Relaxed surfaces of ErMg2Hg3 (P-3m1)

Miller indices refer to the conventional cell with roughly a = 4.9 Å, c = 6.0 Å. A slab's termination, or an adsorbate's site, needn't be the most stable one. Unless it was free, the lattice is the bulk crystal's, which may come from another functional.

A (0001) slab (6 Er, 18 Hg and 12 Mg atoms), relaxed in LDA:
36
Lattice="4.7888 0 0 0 8.2944 0 0 0 33.8511" pbc="T T F"
Hg 0 0.029 7.918
Mg 2.394 1.459 8.826
Mg 0 5.461 8.819
Hg 2.394 6.86 9.33
Hg 0 2.798 9.54
Er 2.394 4.199 10.696
Er 0 8.238 10.726
Hg 2.394 1.381 11.829
Hg 0 5.52 11.959
Mg 0 2.744 12.734
Mg 2.394 6.925 12.783
Hg 2.394 4.146 13.826
Hg 0 8.289 13.832
Mg 2.394 1.377 14.858
Mg 0 5.535 14.925
Hg 0 2.767 15.717
Hg 2.394 6.91 15.771
Er 0 0.026 16.93
Er 2.394 4.121 16.921
Hg 2.394 1.38 18.134
Hg 0 5.531 18.08
Mg 2.394 6.907 18.926
Mg 0 2.77 18.993
Hg 0 0.001 20.025
Hg 2.394 4.153 20.019
Mg 2.394 1.403 21.117
Mg 0 5.517 21.068
Hg 2.394 6.922 21.892
Hg 0 2.766 22.022
Er 2.394 4.204 23.126
Er 0 8.243 23.155
Hg 2.394 1.349 24.311
Hg 0 5.582 24.521
Mg 0 2.689 25.025
Mg 2.394 6.981 25.032
Hg 2.394 4.118 25.933

A (0001) slab (3 Er, 9 Hg and 6 Mg atoms), relaxed in LDA with the first 8 atoms held:
18
Lattice="4.7888 0 0 -2.3944 4.1472 0 0 0 32.7927" pbc="T T F"
Mg 0 2.765 12.772
Hg 0 0 13.83
Mg 2.394 1.382 14.889
Hg 0 2.765 15.753
Er 0 0 16.926
Hg 2.394 1.382 18.098
Mg 0 2.765 18.962
Hg 0 0 20.021
Hg 0 0 7.863
Mg 2.394 1.382 8.739
Hg 0 2.765 9.439
Er 0 0 10.715
Hg 2.394 1.382 11.893
Mg 2.394 1.382 21.087
Hg 0 2.765 21.926
Er 0 0 23.141
Hg 2.394 1.382 24.317
Mg 0 2.765 24.942

A (10-12) slab (5 Er, 15 Hg and 10 Mg atoms), relaxed in LDA:
30
Lattice="4.7888 0 0 0 10.3498 0 0 0 25.4275" pbc="T T F"
Hg 2.394 2.033 7.608
Mg 0 0.387 7.718
Er 0 3.816 7.778
Hg 2.394 5.649 7.76
Mg 0 7.296 7.785
Hg 2.394 8.927 7.807
Er 2.394 0.436 10.187
Mg 2.394 3.888 10.224
Hg 0 5.59 10.224
Hg 0 8.99 10.193
Hg 0 2.236 10.278
Mg 2.394 7.298 10.308
Mg 0 0.521 12.682
Hg 2.394 2.23 12.714
Mg 0 3.94 12.745
Hg 2.394 5.599 12.674
Er 0 7.405 12.714
Hg 2.394 9.212 12.753
Hg 0 2.224 15.15
Mg 2.394 7.512 15.12
Mg 2.394 0.572 15.204
Er 2.394 4.024 15.241
Hg 0 5.82 15.234
Hg 0 9.22 15.204
Er 0 0.644 17.65
Hg 2.394 5.883 17.621
Mg 0 7.514 17.643
Mg 0 4.073 17.71
Hg 2.394 9.162 17.668
Hg 2.394 2.428 17.82

A (10-13) slab (12 Er, 36 Hg and 24 Mg atoms), relaxed in LDA:
72
Lattice="9.5776 0 0 2.3944 13.8966 0 0 0 26.3645" pbc="T T F"
Hg 9.584 1.614 7.811
Mg 2.427 3.392 8.078
Mg 7.154 3.39 8.076
Hg 9.579 4.91 8.152
Hg 4.79 4.937 8.27
Er 2.366 6.626 8.67
Er 7.213 6.622 8.671
Hg 9.575 8.41 8.949
Hg 4.789 8.345 8.955
Mg 2.407 9.937 9.289
Mg 7.17 9.944 9.285
Hg 4.783 11.513 9.494
Hg 9.578 11.49 9.501
Hg 2.465 0.985 9.681
Hg 7.124 0.98 9.68
Mg 2.394 13.232 9.733
Mg 7.189 13.268 9.723
Er 4.796 2.762 10.341
Er 9.577 2.792 10.375
Hg 2.394 4.593 10.869
Hg 7.192 4.588 10.873
Mg 4.792 6.214 11.08
Mg 9.578 6.224 11.066
Hg 7.184 7.877 11.447
Hg 2.394 7.866 11.457
Mg 4.786 9.515 11.763
Mg 9.581 9.52 11.779
Hg 2.395 11.168 11.982
Hg 7.184 11.164 11.965
Er 4.8 12.98 12.075
Er 9.574 12.977 12.078
Hg 9.585 0.803 12.538
Hg 4.794 0.809 12.56
Mg 2.399 2.439 12.78
Mg 7.185 2.432 12.785
Hg 4.79 4.127 13.175
Hg 9.577 4.146 13.19
Mg 2.39 5.834 13.584
Mg 7.182 5.841 13.58
Hg 4.781 7.47 13.826
Hg 9.572 7.464 13.804
Er 2.384 9.189 14.289
Er 7.186 9.192 14.286
Hg 4.788 11.002 14.382
Hg 9.577 11.006 14.4
Mg 7.18 12.65 14.586
Mg 2.397 12.654 14.602
Hg 2.394 0.407 14.907
Hg 7.182 0.396 14.917
Mg 4.788 2.049 15.299
Mg 9.574 2.058 15.285
Hg 2.395 3.68 15.496
Hg 7.175 3.684 15.492
Er 4.789 5.481 15.989
Er 9.57 5.51 16.023
Mg 4.79 8.937 16.631
Mg 9.571 8.901 16.641
Hg 2.323 7.288 16.683
Hg 7.243 7.292 16.684
Hg 2.4 10.657 16.87
Hg 7.182 10.679 16.863
Mg 4.776 12.232 17.075
Mg 9.591 12.226 17.079
Hg 2.394 13.824 17.41
Hg 7.186 13.759 17.416
Er 2.423 1.647 17.694
Er 7.154 1.651 17.694
Hg 9.577 3.336 18.094
Hg 4.788 3.362 18.212
Mg 2.361 4.88 18.286
Mg 7.212 4.882 18.289
Hg 4.782 6.659 18.554

A (10-11) slab (10 Er, 30 Hg and 20 Mg atoms), relaxed in LDA:
60
Lattice="7.8264 0 0 -2.9301 9.1184 0 0 0 32.5073" pbc="T T F"
Hg 2.391 0.769 7.978
Mg 0.284 2.665 8.359
Mg -1.153 7.119 8.368
Hg 4.461 8.979 8.742
Hg 5.898 4.412 8.791
Er 4.993 1.591 9.253
Er 3.543 6.185 9.329
Hg 2.653 3.388 9.751
Hg 1.182 7.908 9.783
Mg 0.455 5.173 10.426
Mg 1.858 0.594 10.702
Hg -0.469 2.355 11.149
Hg -1.948 6.925 11.168
Mg 5.05 4.131 11.596
Mg 3.604 8.716 11.589
Hg 4.355 1.397 12.196
Hg 2.919 5.975 12.246
Er 1.987 3.177 12.794
Er 0.538 7.697 12.813
Hg -0.426 4.892 13.232
Hg 1.061 0.343 13.398
Mg 6.7 2.153 13.98
Mg 5.255 6.719 13.995
Hg 4.409 3.936 14.538
Hg 2.96 8.493 14.525
Mg 3.603 1.161 15.046
Mg 2.124 5.714 15.068
Hg 1.44 2.964 15.737
Hg -0.036 7.552 15.746
Er -0.945 4.724 16.208
Er 0.482 0.157 16.3
Hg 5.924 1.917 16.77
Hg 4.469 6.448 16.761
Mg 2.309 8.285 17.44
Mg 3.761 3.721 17.461
Hg 2.954 0.945 17.969
Hg 1.473 5.506 17.982
Mg 0.664 2.728 18.528
Mg -0.822 7.281 18.512
Hg 6.302 4.538 19.109
Hg 4.859 9.107 19.276
Er 5.377 1.705 19.713
Er 3.896 6.302 19.694
Hg 3.009 3.484 20.312
Hg 1.515 8.025 20.262
Mg 2.313 0.75 20.911
Mg 0.829 5.284 20.919
Hg -1.445 7.075 21.34
Hg 0.006 2.526 21.359
Mg 5.505 4.287 21.805
Mg 3.979 8.826 22.081
Hg 3.251 6.092 22.724
Hg 4.71 1.493 22.756
Er 0.89 7.815 23.178
Er 2.37 3.29 23.254
Hg 1.465 0.469 23.716
Hg -0.028 5.02 23.765
Mg 7.08 2.216 24.148
Mg 5.586 6.88 24.139
Hg 4.973 4.113 24.53
